Relaxed structures: P4/nmm NdOBr(001) on P-3m1 TiS2(0001)

3 cells of NdOBr(001) on 5 of TiS2(0001), with [110] along [1-100]; the film is strained by +3.3% and −0.6% in the plane and −2.0% along its normal. The learned potential PET-MAD placed the film on the substrate, for up to three pairs of terminations. DFT then relaxed up to 6 Å on each side of the interface, with the rest of the substrate held and the rest of the film rigid, and the same atoms of each slab alone.

The interface (18 Br, 18 Nd, 18 O, 40 S and 20 Ti atoms), relaxed in r2SCAN+rVV10:
114
Lattice="0 5.9101 0 -8.5304 -2.955 0 0 0 57.6" pbc="T T F"
S -6.826 -1.976 7.07
S -5.12 0.979 7.07
S -1.708 0.979 7.07
S -3.414 3.934 7.07
S -0.002 3.934 7.07
Ti -6.829 -0.013 8.481
Ti -3.417 -0.013 8.481
Ti -5.123 2.942 8.481
Ti -1.711 2.942 8.481
Ti -0.005 5.897 8.481
S -5.12 -0.99 9.885
S -6.826 1.965 9.885
S -3.414 1.965 9.885
S -0.002 1.965 9.885
S -1.708 4.92 9.885
S -6.824 -1.97 12.795
S -5.118 0.985 12.795
S -1.706 0.985 12.795
S -3.412 3.94 12.795
S 0 3.94 12.795
Ti -6.824 0 14.202
Ti -3.412 0 14.202
Ti 0 0 14.202
Ti -5.118 2.955 14.202
Ti -1.706 2.955 14.202
S -5.118 -0.985 15.609
S -6.824 1.97 15.609
S -3.412 1.97 15.609
S 0 1.97 15.609
S -1.706 4.925 15.609
S -6.824 -1.97 18.519
S -5.118 0.985 18.519
S -1.706 0.985 18.519
S -3.412 3.94 18.519
S 0 3.94 18.519
Ti -6.824 0 19.926
Ti -3.412 0 19.926
Ti 0 0 19.926
Ti -5.118 2.955 19.926
Ti -1.706 2.955 19.926
S -5.118 -0.985 21.333
S -6.824 1.97 21.333
S -3.412 1.97 21.333
S 0 1.97 21.333
S -1.706 4.925 21.333
S -6.828 -1.949 24.245
S -5.115 1.006 24.246
S -0.005 3.96 24.249
S -1.708 1.002 24.252
S -3.411 3.959 24.251
Ti -6.825 0.024 25.642
Ti -5.117 2.978 25.646
Ti -3.412 0.016 25.659
Ti 0 0.019 25.657
Ti -1.706 2.967 25.659
S -6.819 1.998 27.05
S -8.524 -0.966 27.06
S -5.125 -0.959 27.053
S -3.414 1.985 27.062
S -1.705 4.934 27.066
Br -7.223 0.599 30.274
Br -1.534 0.655 30.263
Br -4.369 3.571 30.272
Nd -7.221 -2.323 31.84
Nd -4.372 0.63 31.84
Nd -1.532 3.58 31.842
O -5.796 -0.848 32.991
O -2.952 -0.849 32.99
O -5.797 2.107 32.989
O -2.952 2.106 32.996
O -0.111 2.106 32.996
O -0.111 5.061 32.988
Nd -7.217 0.631 34.145
Nd -1.531 0.627 34.149
Nd -4.376 3.585 34.145
Br -7.218 -2.324 35.631
Br -4.375 0.631 35.631
Br -1.531 3.586 35.631
Br -7.218 0.631 37.687
Br -1.532 0.631 37.687
Br -4.375 3.587 37.687
Nd -7.219 -2.323 39.181
Nd -4.375 0.632 39.181
Nd -1.532 3.587 39.181
O -5.799 -0.845 40.334
O -2.954 -0.846 40.337
O -5.797 2.109 40.337
O -2.955 2.11 40.334
O -0.11 2.109 40.337
O -0.112 5.065 40.334
Nd -7.219 0.634 41.489
Nd -1.532 0.634 41.489
Nd -4.375 3.589 41.489
Br -7.218 -2.324 42.984
Br -4.375 0.631 42.984
Br -1.531 3.586 42.984
Br -7.218 0.631 45.04
Br -1.532 0.631 45.04
Br -4.375 3.587 45.04
Nd -7.219 -2.319 46.552
Nd -4.375 0.636 46.552
Nd -1.532 3.591 46.552
O -5.794 -0.843 47.77
O -2.948 -0.846 47.772
O -5.792 2.11 47.772
O -2.95 2.112 47.77
O -0.105 2.11 47.772
O -0.107 5.067 47.77
Nd -7.217 0.632 48.984
Nd -1.53 0.632 48.984
Nd -4.373 3.587 48.984
Br -7.217 -2.324 50.597
Br -4.373 0.631 50.597
Br -1.53 3.586 50.597

The strained slab of P4/nmm NdOBr(001) alone (18 Br, 18 Nd and 18 O atoms), relaxed in r2SCAN+rVV10:
54
Lattice="0 5.9101 0 -8.5304 -2.955 0 0 0 33.6" pbc="T T F"
Br -7.219 0.648 6.689
Br -1.532 0.648 6.689
Br -4.376 3.604 6.689
Nd -7.219 -2.304 8.288
Nd -4.376 0.651 8.287
Nd -1.532 3.606 8.287
O -5.798 -0.827 9.439
O -2.954 -0.827 9.439
O -5.798 2.127 9.439
O -2.954 2.128 9.439
O -0.111 2.128 9.439
O -0.111 5.083 9.439
Nd -7.219 0.65 10.597
Nd -1.532 0.65 10.597
Nd -4.376 3.605 10.597
Br -7.22 -2.307 12.096
Br -4.376 0.648 12.096
Br -1.533 3.603 12.096
Br -7.22 0.649 14.152
Br -1.533 0.649 14.152
Br -4.376 3.604 14.152
Nd -7.22 -2.305 15.646
Nd -4.376 0.65 15.646
Nd -1.533 3.605 15.646
O -5.8 -0.827 16.799
O -2.955 -0.829 16.802
O -5.798 2.126 16.802
O -2.956 2.128 16.799
O -0.111 2.126 16.802
O -0.113 5.083 16.799
Nd -7.22 0.651 17.954
Nd -1.533 0.651 17.954
Nd -4.376 3.607 17.954
Br -7.22 -2.307 19.449
Br -4.376 0.648 19.449
Br -1.533 3.603 19.449
Br -7.22 0.649 21.505
Br -1.533 0.649 21.505
Br -4.376 3.604 21.505
Nd -7.22 -2.302 23.017
Nd -4.377 0.653 23.017
Nd -1.533 3.608 23.017
O -5.795 -0.826 24.235
O -2.949 -0.828 24.237
O -5.793 2.127 24.237
O -2.951 2.129 24.235
O -0.106 2.127 24.237
O -0.108 5.084 24.235
Nd -7.218 0.649 25.449
Nd -1.531 0.649 25.449
Nd -4.374 3.605 25.449
Br -7.218 -2.307 27.062
Br -4.374 0.648 27.062
Br -1.531 3.603 27.062
